Relaxed point defects in FePt2Ni3 (Cmmm)

Each is one defect in a periodic cell, named by the atoms that it adds and removes. Nearby atoms may have rearranged, and its site needn't be the most stable one. Unless it was free, the lattice is the bulk crystal's, which may come from another functional.

One Fe vacancy (Fe11Ni36Pt24, net moment 70.8 μB), relaxed in r2SCAN:
71
Lattice="-5.5605 5.5475 7.3179 5.5605 5.5475 7.3179 0 22.1902 14.6358" pbc="T T T"
Ni 0 1.802 1.825
Pt 0 3.772 3.657
Ni 0 5.548 5.483
Fe -1.87 5.548 7.318
Fe 1.87 5.548 7.318
Pt -3.756 7.273 7.318
Pt 0 7.318 7.318
Pt 3.756 7.273 7.318
Fe 0 11.095 7.318
Ni -1.863 7.354 9.143
Ni 1.863 7.354 9.143
Ni -3.711 9.274 9.148
Ni 0 9.276 9.142
Ni 3.711 9.274 9.148
Ni -1.854 11.095 9.139
Ni 1.854 11.095 9.139
Ni 0 12.914 9.142
Pt -1.852 9.321 10.97
Pt 1.852 9.321 10.97
Fe -3.701 11.095 10.986
Fe 0 11.095 10.98
Fe 3.701 11.095 10.986
Pt -1.852 12.869 10.97
Pt 1.852 12.869 10.97
Pt 0 14.867 10.979
Ni -1.836 11.095 12.803
Ni 1.836 11.095 12.803
Ni -3.697 12.902 12.811
Ni 0 12.897 12.811
Ni 3.697 12.902 12.811
Ni -1.849 14.822 12.806
Ni 1.849 14.822 12.806
Ni 0 16.643 12.815
Pt -3.687 14.849 14.636
Pt 0 14.848 14.636
Pt 3.687 14.849 14.636
Fe -1.847 16.643 14.636
Fe 1.847 16.643 14.636
Pt -3.687 18.436 14.636
Pt 0 18.438 14.636
Pt 3.687 18.436 14.636
Ni 0 16.643 16.457
Ni -1.849 18.464 16.466
Ni 1.849 18.464 16.466
Ni -3.697 20.383 16.461
Ni 0 20.388 16.461
Ni 3.697 20.383 16.461
Ni -1.836 22.19 16.469
Ni 1.836 22.19 16.469
Pt 0 18.418 18.293
Pt -1.852 20.416 18.301
Pt 1.852 20.416 18.301
Fe -3.701 22.19 18.286
Fe 0 22.19 18.292
Fe 3.701 22.19 18.286
Pt -1.852 23.965 18.301
Pt 1.852 23.965 18.301
Ni 0 20.371 20.13
Ni -1.854 22.19 20.133
Ni 1.854 22.19 20.133
Ni -3.711 24.011 20.124
Ni 0 24.009 20.13
Ni 3.711 24.011 20.124
Ni -1.863 25.931 20.129
Ni 1.863 25.931 20.129
Pt -3.756 26.012 21.954
Pt 0 25.968 21.954
Pt 3.756 26.012 21.954
Ni 0 27.738 23.789
Pt 0 29.513 25.615
Ni 0 31.483 27.447
